Relaxed structures: Pnma BaCl2(001) on P63mc CdS(10-10)

3 cells of BaCl2(001) on 4 of CdS(10-10), with [100] along [1-21-3]; the film is strained by +3.5% and −1.9% in the plane and −0.5% along its normal. The learned potential PET-MAD placed the film on the substrate, for up to three pairs of terminations. DFT then relaxed up to 6 Å on each side of the interface, with the rest of the substrate held and the rest of the film rigid, and the same atoms of each slab alone.

The interface (24 Ba, 48 Cd, 48 Cl and 48 S atoms), relaxed in r2SCAN+rVV10:
168
Lattice="4.1492 6.7608 0 -12.4477 6.7608 0 0 0 51.84" pbc="T T F"
S -6.224 4.019 6.646
S -2.075 4.019 6.646
S 2.075 4.019 6.646
S -6.224 10.78 6.646
Cd -10.37 6.305 7.398
Cd -6.221 6.305 7.398
Cd -2.071 6.305 7.398
Cd 2.078 6.305 7.398
Cd -4.149 3.365 7.887
Cd 0 3.365 7.887
Cd -8.298 10.125 7.887
Cd -4.149 10.125 7.887
S 0.002 0.775 8.035
S -8.297 7.536 8.035
S -4.147 7.536 8.035
S 0.002 7.536 8.035
S -4.149 4.176 10.352
S 0 4.176 10.352
S -8.298 10.937 10.352
S -4.149 10.937 10.352
Cd -8.298 6.713 10.454
Cd -4.149 6.713 10.454
Cd 0 6.713 10.454
Cd -8.298 13.474 10.454
Cd -6.224 3.383 11.578
Cd -2.075 3.383 11.578
Cd 2.075 3.383 11.578
S -10.373 7.603 11.578
S -6.224 7.603 11.578
S -2.075 7.603 11.578
S 2.075 7.603 11.578
Cd -6.224 10.144 11.578
S -6.224 4.223 13.974
S -2.075 4.223 13.974
S 2.075 4.223 13.974
Cd -10.373 6.763 13.974
Cd -6.224 6.763 13.974
Cd -2.075 6.763 13.974
Cd 2.075 6.763 13.974
S -6.224 10.983 13.974
S 0 0.842 15.172
Cd -4.149 3.383 15.172
Cd 0 3.383 15.172
S -8.299 7.603 15.172
S -4.149 7.603 15.172
S 0 7.603 15.172
Cd -8.299 10.144 15.172
Cd -4.149 10.144 15.172
Cd 0 0.003 17.567
S -4.149 4.223 17.567
S 0 4.223 17.567
Cd -8.299 6.763 17.567
Cd -4.149 6.763 17.567
Cd 0 6.763 17.567
S -8.299 10.983 17.567
S -4.149 10.983 17.567
Cd -6.224 3.383 18.765
Cd -2.075 3.383 18.765
Cd 2.075 3.383 18.765
S -10.373 7.603 18.765
S -6.224 7.603 18.765
S -2.075 7.603 18.765
S 2.075 7.603 18.765
Cd -6.224 10.144 18.765
S -6.224 4.223 21.161
S -2.075 4.223 21.161
S 2.075 4.223 21.161
Cd -10.373 6.763 21.161
Cd -6.224 6.763 21.161
Cd -2.075 6.763 21.161
Cd 2.075 6.763 21.161
S -6.224 10.983 21.161
S -0.008 0.846 22.316
S -8.292 7.593 22.346
S -4.129 7.596 22.317
S 0.01 7.618 22.325
Cd -8.323 10.126 22.324
Cd -4.123 10.125 22.328
Cd -4.146 3.411 22.395
Cd -0.018 3.396 22.371
Cd 0.056 6.754 24.688
S -4.22 10.937 24.741
Cd -8.318 13.447 24.661
S -0.18 4.162 24.784
S -3.939 4.295 24.77
Cd -8.287 6.747 24.78
Cd -3.808 6.854 24.755
S -8.517 10.861 24.823
Cd -6.37 9.709 25.167
Cd 1.805 2.944 25.773
Cd -6.107 3.72 25.846
S -6.032 7.387 25.781
S -10.416 7.276 25.931
S -1.862 7.942 25.908
Cd -2.135 2.965 25.961
S 2.104 7.229 26.091
Cl 1.065 4.036 28.119
Cl -6.809 4.674 28.158
Cl -7.666 8.875 28.237
Cl -3.37 6.07 28.284
Ba -4.519 8.825 28.399
Ba -0.316 6.839 28.473
Cl -2.71 2.862 28.586
Ba -8.412 11.749 28.595
Cl -11.022 7.493 29.149
Cl -5.758 11.095 30.142
Cl 2.21 6.715 30.238
Cl -1.914 8.789 30.171
Ba -8.477 7.023 30.614
Ba -0.282 2.521 30.691
Ba -4.431 4.581 30.653
Cl -5.372 7.61 31.135
Cl -1.157 5.476 31.213
Cl -9.326 10.15 31.265
Cl -3.249 2.138 32.61
Cl -7.306 4.357 32.6
Cl -11.535 6.586 32.678
Ba 1.863 5.836 33.123
Ba -2.286 8.089 33.123
Ba -6.436 10.343 33.123
Cl 0.232 3.189 33.579
Cl -3.917 5.443 33.579
Cl -8.066 7.696 33.579
Cl -0.646 6.228 34.885
Cl -4.795 8.481 34.885
Cl -8.944 10.735 34.885
Ba -2.279 3.58 35.339
Ba -6.428 5.833 35.339
Ba -10.578 8.087 35.339
Cl 2.798 7.318 35.831
Cl -1.351 9.571 35.831
Cl -5.5 11.825 35.831
Cl 0.721 3.937 37.321
Cl -3.428 6.191 37.321
Cl -7.577 8.444 37.321
Ba -0.204 6.96 37.811
Ba -4.353 9.214 37.811
Ba -8.502 11.467 37.811
Cl -2.722 2.847 38.266
Cl -6.871 5.101 38.266
Cl -11.021 7.354 38.266
Cl 2.307 6.569 39.571
Cl -1.843 8.823 39.571
Cl -5.992 11.076 39.571
Ba -0.213 2.455 40.027
Ba -4.363 4.709 40.027
Ba -8.512 6.962 40.027
Cl -1.15 5.486 40.526
Cl -5.299 7.74 40.526
Cl -9.449 9.993 40.526
Cl -3.192 2.097 41.976
Cl -7.341 4.35 41.976
Cl -11.491 6.604 41.976
Ba 1.918 5.848 42.636
Ba -2.231 8.102 42.636
Ba -6.38 10.355 42.636
Cl 0.281 3.256 42.903
Cl -3.868 5.51 42.903
Cl -8.017 7.763 42.903
Ba -2.278 3.545 44.516
Ba -6.427 5.798 44.516
Cl -0.647 6.19 44.48
Ba -10.576 8.052 44.516
Cl -4.796 8.444 44.48
Cl -8.946 10.697 44.48
Cl -1.092 0.857 45.187
Cl -5.241 3.11 45.187
Cl -9.39 5.364 45.187

The strained slab of Pnma BaCl2(001) alone (24 Ba and 48 Cl atoms), relaxed in r2SCAN+rVV10:
72
Lattice="4.1492 6.7608 0 -12.4477 6.7608 0 0 0 30.24" pbc="T T F"
Cl 0.995 4.229 6.503
Cl -3.158 6.485 6.501
Cl -7.31 8.738 6.504
Cl -2.714 2.798 7.219
Cl -6.863 5.05 7.22
Ba -0.206 6.912 7.183
Cl -11.014 7.306 7.221
Ba -4.355 9.167 7.188
Ba -8.505 11.421 7.187
Cl 2.354 6.633 8.799
Cl -1.793 8.885 8.799
Cl -5.943 11.142 8.8
Ba -0.15 2.459 9.064
Ba -4.296 4.711 9.06
Ba -8.445 6.968 9.058
Cl -1.116 5.463 9.725
Cl -5.263 7.717 9.728
Cl -9.414 9.971 9.726
Cl -3.227 2.098 11.171
Cl -7.378 4.35 11.172
Cl -11.533 6.603 11.177
Ba 1.863 5.834 11.674
Ba -2.286 8.087 11.674
Ba -6.436 10.341 11.674
Cl 0.232 3.187 12.131
Cl -3.917 5.441 12.131
Cl -8.066 7.694 12.131
Cl -0.646 6.226 13.437
Cl -4.795 8.479 13.437
Cl -8.944 10.733 13.437
Ba -2.279 3.578 13.891
Ba -6.428 5.831 13.891
Ba -10.578 8.085 13.891
Cl 2.798 7.316 14.383
Cl -1.351 9.569 14.383
Cl -5.501 11.823 14.383
Cl 0.721 3.935 15.873
Cl -3.428 6.189 15.873
Cl -7.577 8.442 15.873
Ba -0.204 6.958 16.363
Ba -4.353 9.212 16.363
Ba -8.502 11.465 16.363
Cl -2.722 2.845 16.818
Cl -6.871 5.098 16.818
Cl -11.021 7.352 16.818
Cl 2.307 6.567 18.123
Cl -1.843 8.821 18.123
Cl -5.992 11.074 18.123
Ba -0.213 2.453 18.579
Ba -4.363 4.707 18.579
Ba -8.512 6.96 18.579
Cl -1.15 5.484 19.077
Cl -5.299 7.738 19.077
Cl -9.449 9.991 19.077
Cl -3.192 2.095 20.528
Cl -7.341 4.348 20.528
Cl -11.491 6.602 20.528
Ba 1.918 5.846 21.187
Ba -2.231 8.1 21.187
Ba -6.38 10.354 21.187
Cl 0.281 3.254 21.455
Cl -3.868 5.508 21.455
Cl -8.017 7.761 21.455
Cl -0.647 6.188 23.032
Cl -4.796 8.442 23.032
Cl -8.946 10.695 23.032
Ba -2.278 3.543 23.067
Ba -6.427 5.796 23.067
Ba -10.576 8.05 23.067
Cl -1.092 0.855 23.739
Cl -5.241 3.108 23.739
Cl -9.39 5.362 23.739
